Relaxed surfaces of LaYO3 (Pnma)

Miller indices refer to the conventional cell with roughly a = 6.1 Å, b = 8.6 Å, c = 5.9 Å. A slab's termination, or an adsorbate's site, needn't be the most stable one. Unless it was free, the lattice is the bulk crystal's, which may come from another functional.

A (142) slab (28 La, 84 O and 28 Y atoms), relaxed in r2SCAN+rVV10 with the first 59 atoms held:
140
Lattice="13.4979 0 0 5.1039 13.5558 0 0 0 28.8448" pbc="T T F"
La 4.142 2.158 12.225
O 11.94 11.359 12.197
Y 5.104 5.586 12.256
La 6.066 9.013 12.287
Y 7.656 12.364 12.256
O 16.869 13.369 12.315
O 6.95 6.823 12.502
O 8.73 0.361 12.756
O 13.934 2.815 12.753
O 10.583 2.853 12.783
La 8.074 3.059 12.949
O 3.916 7.372 12.942
Y 9.116 6.616 13.083
Y 11.668 13.394 13.083
O 14.317 5.861 13.225
La 10.158 10.173 13.218
O 4.299 10.417 13.414
O 7.649 10.379 13.384
O 9.502 12.871 13.411
O 11.282 6.409 13.665
Y 10.577 0.869 13.911
La 12.167 4.219 13.88
Y 13.129 7.647 13.911
La 14.091 11.074 13.942
O 6.468 13.42 13.852
O 6.292 1.873 13.97
O 14.975 8.884 14.156
O 3.258 2.422 14.41
O 5.11 4.914 14.438
O 8.461 4.876 14.407
La 2.602 5.12 14.603
O 11.94 9.433 14.597
Y 1.091 1.899 14.738
Y 3.643 8.677 14.738
O 8.844 7.921 14.879
La 4.685 12.234 14.873
O 15.674 12.44 15.038
O 12.423 1.376 15.066
O 12.324 12.478 15.069
O 5.81 8.47 15.319
O 9.389 1.925 15.506
La 6.694 6.28 15.534
Y 5.104 2.929 15.565
O 14.317 3.934 15.624
Y 7.656 9.707 15.565
La 8.618 13.135 15.596
O 9.502 10.945 15.811
O 11.282 4.483 16.064
O 2.988 6.936 16.061
O 13.135 6.975 16.092
La 10.626 7.181 16.258
O 6.468 11.493 16.251
Y 9.116 3.96 16.392
Y 11.668 10.738 16.392
La 7.606 0.739 16.527
O 16.869 9.982 16.533
O 5.097 0.945 16.693
O 1.747 0.983 16.723
O 6.95 3.437 16.72
O 5.482 10.193 7.909
O 8.733 13.075 8.374
O 7.152 4.364 8.664
La 6.711 11.755 8.903
O 0.781 0.292 9.002
Y 2.665 1.39 9.037
Y 5.093 8.522 9.042
O 9.706 7.172 9.229
La 3.479 4.8 9.301
O 4.43 2.706 9.375
O 11.129 10.094 9.504
O 1.675 3.328 9.616
O 13.045 12.406 9.573
La 10.534 12.492 9.662
Y 6.608 2.651 9.759
La 7.674 6.027 9.902
Y 9.204 9.186 9.866
O 5.06 6.391 10.011
O 6.978 8.711 10.026
O 11.414 1.519 10.069
O 15.332 6.28 10.167
La 9.526 0.143 10.594
O 8.644 2.312 10.592
Y 12.984 10.445 10.562
Y 10.598 3.401 10.669
La 11.458 6.871 10.69
O 3.977 9.283 10.667
O 8.773 11.226 10.688
O 12.3 4.768 11.006
O 2.654 0.762 11.135
O 5.92 0.777 11.114
La 13.45 0.99 11.077
O 5.745 11.838 11.125
Y 14.481 4.499 11.342
O 9.405 5.246 11.353
O 6.278 3.824 11.554
La 15.605 7.979 11.588
O 13.141 8.367 11.61
O 14.956 10.912 11.62
Y 17.151 11.294 11.571
O 9.791 8.367 11.81
O 3.276 4.397 11.898
O 3.997 4.072 17.122
O 13.86 10.633 17.055
Y 15.701 11.847 17.111
La 11.656 1.727 17.232
Y 13.172 5.021 17.318
O 8.803 5.958 17.299
O 17.581 12.981 17.36
La 14.702 8.423 17.48
O 7.682 8.846 17.734
O 10.874 9.018 17.662
O 9.498 0.041 17.936
O 5.795 6.385 17.946
La 5.132 9.256 17.949
Y 3.55 6.139 17.951
La 2.162 2.9 18.11
O 11.318 12.133 18.139
Y 6.185 12.669 18.054
O 13.197 2.949 18.278
O 15.122 5.231 18.318
O 8.399 12.671 18.409
O 9.852 2.945 18.501
O 11.675 6.116 18.606
O 3.233 8.136 18.701
Y 4.986 0.419 18.784
La 6.014 3.72 18.805
La 9.108 10.492 18.755
O 6.979 1.489 18.898
Y 7.73 6.929 18.892
O 6.019 10.873 19.154
O 4.123 2.322 19.384
O 13.491 8.921 19.392
Y 11.477 8.14 19.581
Y 8.896 1.118 19.663
La 10.078 4.913 19.722
La 12.859 11.206 19.669
O 7.756 4.862 19.826
O 9.537 7.151 20.083
O 10.818 10.154 20.248
O 13.681 12.956 20.756

A (031) slab (20 La, 60 O and 20 Y atoms), relaxed in r2SCAN+rVV10:
100
Lattice="6.0775 0 0 0 19.5459 0 0 0 28.3818" pbc="T T F"
Y 0.093 19.342 8.067
La 0.488 3.66 8.684
O 2.642 2.757 8.765
O 1.699 5.594 8.838
O 0.395 12.721 8.778
La 2.624 13.132 8.79
O 1.897 18.806 8.805
O 1.239 8.923 8.984
Y 0.05 7.145 9.129
O 4.521 8.527 9.122
O 4.777 18.282 9.083
O 5.752 1.448 9.245
Y 3.009 16.852 9.332
O 1.021 16.022 9.398
O 3.949 14.928 9.516
O 5.105 5.156 9.563
O 3.456 11.347 9.566
La 5.799 10.542 9.661
La 3.316 0.918 9.926
Y 3.107 4.575 10.177
Y 5.977 14.318 10.243
La 2.824 8.369 10.55
O 1.125 3.614 11.124
La 0.297 17.731 11.143
O 1.848 13.438 11.237
O 0.424 7.296 11.299
O 2.752 17.164 11.427
O 4.134 2.946 11.506
O 1.172 10.389 11.601
O 1.831 0.523 11.677
Y 6.058 1.752 11.703
O 4.844 12.988 11.704
O 3.425 6.052 11.82
Y 3.083 11.553 11.768
O 4.241 9.72 11.9
O 4.859 19.468 11.895
La 5.777 5.312 12.148
O 5.665 15.836 12.058
La 3.344 14.951 12.362
Y 0.021 8.964 12.84
Y 3.046 18.724 13.027
La 2.739 2.893 13.413
La 0.299 12.649 13.451
O 0.342 2.035 13.852
O 2.667 11.851 13.946
O 1.258 4.913 13.958
Y 3.006 6.389 13.996
O 1.755 8.2 14.039
O 1.164 17.958 13.986
O 4.828 7.671 14.228
O 1.79 14.759 14.154
O 4.794 14.229 14.343
O 4.203 4.472 14.396
O 5.706 10.579 14.436
Y 6.045 16.04 14.386
O 4.297 17.517 14.424
O 3.381 0.849 14.529
La 3.337 9.78 14.931
La 5.778 19.537 14.969
Y 0.007 3.705 15.355
Y 3.059 13.466 15.541
La 0.306 7.479 16.019
La 2.738 17.118 16.234
O 2.626 6.594 16.324
O 1.82 2.961 16.486
O 1.202 12.71 16.482
Y 0.044 10.877 16.613
O 0.387 16.378 16.562
Y 3.019 1.132 16.679
O 4.869 2.361 16.705
O 1.805 9.441 16.678
O 4.211 12.041 16.781
O 1.096 19.484 16.876
O 5.791 5.266 16.954
O 4.887 8.992 17.144
O 3.463 15.134 17.083
La 3.336 4.699 17.239
O 4.163 18.816 17.257
La 5.863 14.061 17.832
Y 2.938 8.112 18.139
Y 0.068 17.855 18.204
La 0.277 1.966 18.456
La 2.76 11.888 18.721
O 0.418 11.082 18.816
O 2.066 17.274 18.818
O 0.91 7.502 18.866
Y 6.048 5.578 19.05
O 4.06 6.408 18.984
O 2.713 1.436 19.137
O 1.739 4.147 19.299
O 1.483 13.903 19.26
Y 3.089 15.285 19.253
O 4.278 13.507 19.397
O 4.737 16.836 19.543
O 5.681 0.127 19.617
O 4.935 3.624 19.577
La 5.663 9.298 19.592
O 3.433 9.709 19.603
La 3.527 18.77 19.698
Y 3.132 3.088 20.315

A (131) slab (20 La, 60 O and 20 Y atoms), relaxed in r2SCAN+rVV10 with the first 40 atoms held:
100
Lattice="8.4488 0 0 3.7823 15.246 0 0 0 28.2201" pbc="T T F"
O 9.089 12.021 11.911
O 7.89 9.158 11.978
O 2.268 1.139 12.243
La 2.341 3.921 12.231
La 6.693 4.031 12.157
O 11.967 14.378 12.184
O 6.345 6.359 12.449
O 3.808 11.112 12.52
Y 4.224 7.086 12.664
Y 8.449 7.086 12.664
O 4.641 3.061 12.807
O 2.104 7.814 12.878
La 6.108 10.252 13.097
O 6.181 13.034 13.084
O 8.713 15.041 13.143
La 10.204 10.142 13.17
O 9.008 5.015 13.35
O 7.808 2.151 13.417
Y 4.077 12.956 13.839
Y 8.301 12.956 13.839
O 3.813 5.65 14.328
O 5.012 8.514 14.261
La 2.616 0.524 14.507
O 7.89 10.871 14.534
La 6.713 0.414 14.581
O 10.422 12.877 14.593
O 2.268 2.851 14.8
O 8.179 7.605 14.87
Y 4.372 3.579 15.014
Y 8.596 3.579 15.014
O 6.475 4.307 15.228
O 4.346 14.799 15.157
La 2.031 6.745 15.447
O 10.553 9.527 15.434
La 6.127 6.634 15.521
O 4.636 11.534 15.494
O 4.931 1.508 15.7
O 7.514 13.89 15.767
Y 4.224 9.448 16.189
Y 8.449 9.448 16.189
O 8.221 2.805 7.878
O 2.148 4.386 8.425
La 1.893 1.967 8.479
La 6.336 2.049 8.743
O 4.288 6.878 8.664
O 7.524 9.004 8.914
Y 8.59 4.665 9.144
Y 4.122 4.807 9.182
O 4.063 2.477 9.449
O 0.964 0.422 9.627
O 6.348 4.38 9.562
La 6.329 7.514 9.829
O 3.602 12.736 9.813
La 2.394 7.64 9.898
O 10.425 9.85 10.199
O 7.959 14.555 10.183
Y 8.223 10.46 10.293
O 8.733 6.489 10.363
Y 4.02 10.739 10.399
O 6.182 11.291 10.631
O 8.993 3.281 10.731
O 6.514 1.286 10.77
La 5.807 13.654 10.791
La 10.233 13.691 10.834
O 4.541 8.552 10.967
O 3.442 5.601 11.068
Y 4.356 1.103 11.489
Y 8.628 1.184 11.599
O 7.902 1.944 16.382
O 9.466 4.992 16.489
O 3.946 7.308 16.739
O 6.349 9.285 16.859
La 10.695 12.29 16.862
O 10.384 14.645 17.007
La 6.48 12.23 17.07
O 2.311 0.842 17.206
O 4.152 4.31 17.159
Y 0.274 0.048 17.25
Y 4.477 0.028 17.541
O 8.774 11.089 17.619
La 6.359 3.134 17.741
O 9.058 7.864 17.676
La 2.408 2.977 17.964
O 3.45 10.394 18.036
O 6.504 6.008 18.063
O 4.321 13.207 18.063
Y 8.739 5.685 18.404
Y 4.261 6.176 18.54
O 4.652 1.957 18.645
O 7.793 13.461 18.668
O 8.602 3.524 18.766
La 6.616 8.736 19.126
O 2.227 6.125 19.256
La 10.553 8.736 19.293
O 6.244 11.06 19.431
Y 4.15 11.705 19.582
O 4.497 8.035 19.678
Y 8.481 11.638 19.752
O 8.552 9.403 20.195
O 10.582 11.613 20.185

A (212) slab (24 La, 72 O and 24 Y atoms), relaxed in r2SCAN+rVV10 with the first 46 atoms held:
120
Lattice="8.4488 0 0 4.077 17.4908 0 0 0 28.1121" pbc="T T F"
O 4.108 2.134 11.917
La 2.326 3.696 12.011
O 5.307 12.446 11.992
La 6.422 3.664 12.139
O 6.64 9.633 12.098
O 10.847 13.985 12.181
O 9.013 16.685 12.53
O 4.108 5.12 12.66
Y 4.519 14.434 12.792
Y 8.744 14.434 12.792
O 9.302 6.256 12.925
O 8.474 12.182 13.054
La 6.988 7.712 13.445
O 6.64 14.882 13.404
O 6.77 1.744 13.487
La 2.636 7.68 13.574
O 12.18 16.421 13.593
O 9.302 9.242 13.668
Y 0.442 1.061 13.817
Y 4.667 1.061 13.817
O 1.23 3.191 14.04
O 4.108 10.37 13.966
O 2.563 0.378 14.147
La 10.775 11.932 14.059
O 6.77 4.73 14.229
La 6.422 11.9 14.188
O 4.936 7.43 14.579
O 4.108 13.356 14.708
Y 4.667 5.179 14.841
Y 8.891 5.179 14.841
O 9.302 14.492 14.973
O 4.397 2.927 15.103
O 2.563 5.627 15.452
O 6.77 9.98 15.535
La 6.988 15.948 15.494
O 8.103 7.166 15.641
La 11.084 15.916 15.623
O 9.302 17.478 15.716
Y 4.667 9.297 15.865
Y 8.891 9.297 15.865
O 8.48 1.115 16.014
La 6.697 2.677 16.108
O 9.679 11.427 16.089
La 2.345 2.645 16.236
O 2.563 8.614 16.195
O 6.77 12.966 16.278
O 8.563 3.453 7.825
La 2.003 4.694 8.278
O 6.509 14.685 8.295
La 6.966 4.828 8.517
O 8.681 6.259 8.488
Y 4.44 15.409 8.758
O 4.652 7.439 8.869
Y 8.382 15.529 8.928
O 4.123 17.489 8.939
O 4.052 13.219 9.061
O 10.569 15.364 9.282
O 2.431 2.854 9.498
La 2.931 8.912 9.476
Y 8.735 1.956 9.579
La 6.714 8.878 9.593
O 4.904 10.233 9.643
O 7.851 10.991 9.726
O 7.926 17.405 9.73
Y 4.484 1.992 9.849
O 5.14 4.219 9.792
La 6.268 12.734 9.809
La 10.578 13.043 10.119
O 2.427 5.645 10.277
O 6.601 1.69 10.357
O 9.171 8.537 10.437
O 8.223 14.166 10.549
O 8.209 4.191 10.581
Y 4.528 6.216 10.739
Y 8.876 6.402 10.794
O 4.856 15.565 10.903
O 6.678 6.773 11.09
O 10.874 10.907 11.247
La 11.086 16.988 11.234
O 3.731 8.204 11.51
O 0.952 1.222 11.622
Y 8.761 10.361 11.741
La 6.632 16.977 11.697
Y 4.543 10.382 11.855
O 4.935 15.595 16.624
O 8.493 4.102 16.694
Y 4.671 13.361 16.812
O 5.267 5.108 16.933
O 4.403 11.17 16.959
Y 8.87 13.308 16.961
O 2.74 0.47 17.174
O 11.002 13.798 17.513
La 2.844 6.612 17.664
La 6.844 6.592 17.697
Y 4.822 0.121 17.806
O 5.161 8.346 17.804
O 8.157 15.398 17.805
Y 0.675 0.153 18.004
O 5.344 2.191 17.966
O 2.683 4.172 18.119
O 8.639 9.539 18.101
O 11.001 16.732 18.101
La 2.656 10.687 18.358
La 6.498 10.805 18.489
O 9.131 6.475 18.718
Y 8.953 4.095 18.836
O 0.633 2.032 18.883
Y 4.839 4.159 18.867
O 8.063 12.638 18.971
O 5.008 13.438 19.019
O 6.903 4.752 19.179
La 11.646 14.956 19.363
O 4.34 6.24 19.485
La 6.823 14.584 19.47
O 2.537 8.703 19.605
O 4.553 10.534 19.668
O 5.059 16.128 19.696
Y 8.899 8.279 19.785
Y 4.725 8.343 19.984
O 6.851 8.747 20.172

A (230) slab (20 La, 60 O and 20 Y atoms), relaxed in r2SCAN+rVV10:
100
Lattice="5.8691 0 0 0 24.9105 0 0 0 27.6774" pbc="T T F"
O 3.878 22.439 8.128
La 2.895 20.38 8.274
O 0.737 20.786 8.537
Y 2.855 24.155 8.894
O 1.607 5.126 9.196
O 2.156 18.378 9.325
O 1.788 1.075 9.391
La 2.821 3.196 9.623
O 5.084 3.216 9.61
O 4.27 8.321 9.937
Y 0.168 19.055 9.869
Y 2.86 6.66 9.977
O 4.122 12.413 9.982
La 5.581 22.414 10.014
O 4.531 24.658 10.034
La 3.095 10.4 10.057
O 4.149 20.382 10.232
O 0.891 10.508 10.491
O 2.036 23.021 10.492
Y 5.841 1.438 10.632
Y 3.089 14.095 10.8
O 5.116 17.48 11.04
La 0.017 4.943 11.098
O 3.574 5.042 11.157
O 1.545 7.327 11.42
O 1.108 20.079 11.493
O 1.302 3.103 11.629
Y 5.782 8.786 11.579
La 2.938 17.985 11.561
O 2.054 15.788 11.749
La 5.744 12.174 11.934
Y 2.876 21.391 11.932
O 4.715 14.423 12.047
O 4.092 1.986 12.069
O 4.11 10.253 12.115
O 4.677 22.608 12.229
O 2.19 12.847 12.31
La 2.98 24.856 12.284
O 0.674 0.309 12.549
Y 0.054 16.207 12.653
Y 2.964 3.787 13.018
O 5.018 7.289 13.069
O 3.667 19.691 13.179
O 1.11 9.846 13.324
O 1.816 22.4 13.548
O 5.078 4.25 13.597
La 2.815 7.718 13.602
La 0.071 20.001 13.635
O 1.193 17.935 13.702
Y 2.887 11.166 13.793
Y 5.821 23.531 13.884
La 3.006 14.696 14.043
O 4.128 16.761 13.976
La 5.749 2.069 14.075
O 2.143 5.536 14.08
O 4.751 12.297 14.13
O 4.045 24.85 14.354
O 0.732 15.006 14.498
O 2.083 2.497 14.609
Y 0.029 5.999 14.659
Y 2.988 18.49 15.025
O 3.608 9.477 15.129
La 0.046 9.841 15.393
O 1.743 12.089 15.448
O 5.125 21.85 15.367
O 1.158 7.8 15.609
O 1.78 20.274 15.631
O 1.176 24.444 15.562
Y 5.81 13.306 15.746
La 2.809 22.522 15.743
O 4.989 18.909 15.929
O 4.237 6.684 16.048
Y 2.847 1.001 16.099
La 0.003 16.711 16.116
O 4.043 14.617 16.185
O 4.479 2.46 16.258
O 0.639 4.745 16.52
La 2.952 4.843 16.579
O 2.181 17.217 16.637
Y 0.154 20.601 16.878
Y 2.907 8.348 17.045
O 4.97 11.676 17.185
O 3.826 24.189 17.186
O 1.214 14.314 17.446
O 1.596 10.039 17.643
La 0.16 24.296 17.621
O 1.336 1.466 17.741
Y 5.795 3.126 17.7
La 2.647 12.283 17.664
O 1.188 22.284 17.695
Y 3.103 15.641 17.809
O 2.15 6.57 18.068
La 5.756 6.59 18.055
O 4.722 8.712 18.287
O 5.091 16.319 18.352
O 4.542 4.66 18.481
Y 5.79 10.542 18.783
O 3.672 13.911 19.141
La 5.829 14.317 19.403
O 0.944 12.257 19.549

A (203) slab (28 La, 84 O and 28 Y atoms), relaxed in r2SCAN+rVV10 with the first 58 atoms held:
140
Lattice="8.4868 0 0 0 21.6844 0 0 0 28.8992" pbc="T T F"
La 2.122 3.593 12.187
O 0.583 5.397 12.253
O 3.66 5.397 12.253
O 6.365 18.07 12.322
La 6.365 8.248 12.68
O 4.827 20.959 12.704
O 7.904 20.959 12.704
O 2.122 1.135 12.755
O 6.365 14.75 12.779
O 0.583 16.61 12.83
O 3.66 16.61 12.83
Y 0 18.785 12.767
Y 4.243 18.785 12.767
La 2.122 7.637 12.854
O 2.122 19.5 13.212
O 4.827 10.489 13.281
O 7.904 10.489 13.281
La 6.365 12.292 13.347
Y 0 1.244 13.59
Y 4.243 1.244 13.59
La 2.122 11.88 13.832
O 0.583 13.684 13.898
O 3.66 13.684 13.898
O 6.365 4.673 13.967
O 4.827 7.562 14.349
O 7.904 7.562 14.349
La 6.365 16.536 14.325
O 6.365 1.353 14.424
Y 0 5.388 14.412
Y 4.243 5.388 14.412
O 2.122 9.422 14.4
O 0.583 3.213 14.475
O 3.66 3.213 14.475
La 2.122 15.924 14.499
O 2.122 6.102 14.857
O 4.827 18.776 14.926
O 7.904 18.776 14.926
La 6.365 20.579 14.992
Y 0 9.531 15.235
Y 4.243 9.531 15.235
O 0.583 0.287 15.543
O 3.66 0.287 15.543
La 2.122 20.167 15.477
O 6.365 12.96 15.612
La 6.365 3.138 15.97
O 4.827 15.849 15.994
O 7.904 15.849 15.994
O 2.122 17.709 16.045
La 2.122 2.527 16.144
O 6.365 9.64 16.069
O 0.583 11.5 16.12
O 3.66 11.5 16.12
Y 0 13.675 16.057
Y 4.243 13.675 16.057
O 2.122 14.39 16.502
O 4.827 5.378 16.571
O 7.904 5.378 16.571
La 6.365 7.182 16.637
O 2.122 18.877 8.384
O 6.365 19.019 8.638
Y 0.072 19.543 8.727
Y 4.171 19.543 8.727
O 6.365 1.559 9.184
Y 4.296 2.225 9.495
Y 8.435 2.225 9.495
O 0.21 21.449 9.617
O 4.034 21.449 9.617
O 2.122 6.469 9.738
La 6.365 13.491 9.665
O 4.689 4.257 9.808
O 8.042 4.257 9.808
O 4.946 15.319 9.947
O 7.784 15.319 9.947
O 2.122 2.094 10.106
La 6.365 17.131 10.235
Y 0.109 6.342 10.327
Y 4.134 6.342 10.327
La 2.122 16.991 10.506
O 0.224 18.45 10.533
O 4.019 18.45 10.533
O 6.365 10.028 10.748
La 6.365 0.046 10.984
La 2.122 21.462 11.009
O 6.365 6.441 11.077
O 2.122 14.859 11.124
Y 0.001 10.436 11.215
Y 4.242 10.436 11.215
O 4.916 12.636 11.178
O 7.814 12.636 11.178
La 6.365 4.082 11.539
O 0.293 8.273 11.491
O 3.951 8.273 11.491
O 4.817 2.021 11.605
O 7.913 2.021 11.605
O 2.122 11.038 11.691
Y 0.102 14.574 11.907
Y 4.142 14.574 11.907
Y 4.292 17.812 16.853
Y 8.439 17.812 16.853
La 2.122 6.785 17.119
O 0.508 8.413 17.152
O 3.735 8.413 17.152
O 6.365 21.194 17.31
Y 0.048 0.237 17.666
Y 4.195 0.237 17.666
La 6.365 11.303 17.727
O 0.617 19.764 17.744
O 3.626 19.764 17.744
O 4.834 2.376 17.787
O 7.896 2.376 17.787
O 6.365 17.972 17.842
La 2.122 10.789 17.895
O 2.122 3.975 18.043
O 2.122 0.905 18.07
La 6.365 15.407 18.168
O 4.536 14.128 18.271
O 8.195 14.128 18.271
Y 4.387 4.518 18.578
Y 8.344 4.518 18.578
La 2.122 15.171 18.58
O 6.365 7.987 18.834
O 4.482 10.702 18.868
O 8.248 10.702 18.868
O 0.73 17.087 18.877
O 3.513 17.087 18.877
Y 4.273 8.605 19.237
Y 8.457 8.605 19.237
La 2.122 18.826 19.236
La 6.365 19.962 19.22
O 6.365 4.194 19.358
O 0.68 6.389 19.377
O 3.563 6.389 19.377
O 2.122 9.031 19.574
La 6.365 1.951 19.739
O 4.9 0.026 19.796
O 7.831 0.026 19.796
La 2.122 2.156 20.005
O 0.673 3.693 20.583
O 3.571 3.693 20.583
La 2.122 5.585 20.843

A (141) slab (24 La, 72 O and 24 Y atoms), relaxed in r2SCAN+rVV10 with the first 46 atoms held:
120
Lattice="8.4488 0 0 -0.5895 18.9 0 0 0 28.1941" pbc="T T F"
O 1.679 18.767 11.992
La 5.833 12.457 12.136
La 1.736 12.576 12.077
La 2.341 2.629 12.326
La 6.693 2.748 12.266
O 1.809 15.338 12.41
O 7.89 7.857 12.726
O 4.341 17.322 12.718
O 4.641 1.704 12.791
O 6.345 5.021 12.846
O 0.64 10.707 13.016
Y 0 5.716 13.149
Y 4.224 5.716 13.149
Y -0.295 15.166 13.149
Y 3.93 15.166 13.149
O 7.808 0.726 13.283
O 2.104 6.412 13.452
O 3.808 9.729 13.507
O 0.559 3.576 13.572
O 3.518 13.011 13.58
O 6.05 14.995 13.888
La 1.756 8.685 14.032
La 6.108 8.803 13.972
La 6.123 17.757 14.222
La 2.027 17.875 14.162
O 6.181 11.566 14.306
O 3.813 4.085 14.622
O 0.264 13.55 14.614
O 2.268 1.249 14.742
O -0.025 16.832 14.687
O 5.012 6.935 14.911
Y 0.147 1.944 15.045
Y 4.372 1.944 15.045
Y -0.147 11.394 15.045
Y 4.077 11.394 15.045
O 3.142 15.854 15.178
O 6.475 2.639 15.348
O 8.179 5.956 15.403
O 7.89 9.239 15.476
O 4.341 18.704 15.468
O 1.973 11.222 15.784
La 6.127 4.913 15.928
La 2.031 5.031 15.868
La 2.046 13.985 16.118
La 6.399 14.103 16.058
O 2.104 7.793 16.202
O 8.187 2.079 7.906
La 1.883 1.241 8.396
O 2.135 3.675 8.604
La 6.267 1.254 8.651
O 5.995 13.551 8.96
O 4.26 6.12 9.249
O -0.384 15.557 9.183
Y -0.284 13.353 9.349
O 0.471 18.389 9.334
O 4.018 1.618 9.43
Y 0.12 3.777 9.366
Y 4.115 3.998 9.433
Y 3.939 13.212 9.417
O 1.942 14.003 9.465
O 6.329 3.496 9.733
O 7.768 8.024 9.66
O 3.898 17.253 9.658
La 6.036 15.937 10.134
La 1.599 16.235 10.121
O 0.473 11.514 10.227
La 2.297 6.646 10.487
La 6.43 6.613 10.46
O 6.533 0.562 10.674
O 0.628 2.188 10.737
O 3.77 11.672 10.845
O 0.268 5.366 10.868
Y -0.121 9.606 11.085
O 4.523 14.403 11.126
O 2.034 8.725 11.212
Y 3.834 18.808 11.216
Y -0.416 18.866 11.32
O 3.412 4.46 11.422
Y 4.055 9.561 11.388
O 7.739 13.728 11.502
O 6.175 10.126 11.69
O 4.621 7.424 11.769
O 7.412 16.846 11.824
O 8.2 0.237 16.425
O 4.82 9.714 16.37
O 6.056 16.434 16.504
O 4.492 12.832 16.692
O 0.959 3.2 16.772
Y -0.273 17 16.806
Y 4.199 7.695 16.874
Y -0.052 7.753 16.978
O 1.749 17.836 16.982
O 7.708 12.158 17.068
Y 3.903 16.955 17.109
O 4.104 2.295 17.326
O 0.012 14.888 17.349
O 3.744 5.473 17.457
O 6.288 7.099 17.52
La 2.074 1.015 17.707
La 6.39 1.048 17.734
O 3.309 15.047 17.967
La 2.183 10.325 18.073
La 6.195 10.624 18.061
O 6.492 4.165 18.461
O -0.116 9.308 18.536
O 4.463 18.536 18.534
O 1.84 12.557 18.729
Y 0.257 3.662 18.761
Y 4.252 3.883 18.828
O 0.354 6.042 18.764
Y 4.066 13.207 18.845
Y -0.157 13.348 18.777
O 0.111 1.54 18.945
O 3.312 8.171 18.86
O 4.167 11.003 19.011
O 6.236 13.01 19.234
La 6.554 6.406 19.543
O 2.237 3.985 19.59
La 2.488 6.42 19.798
O 4.634 5.581 20.288
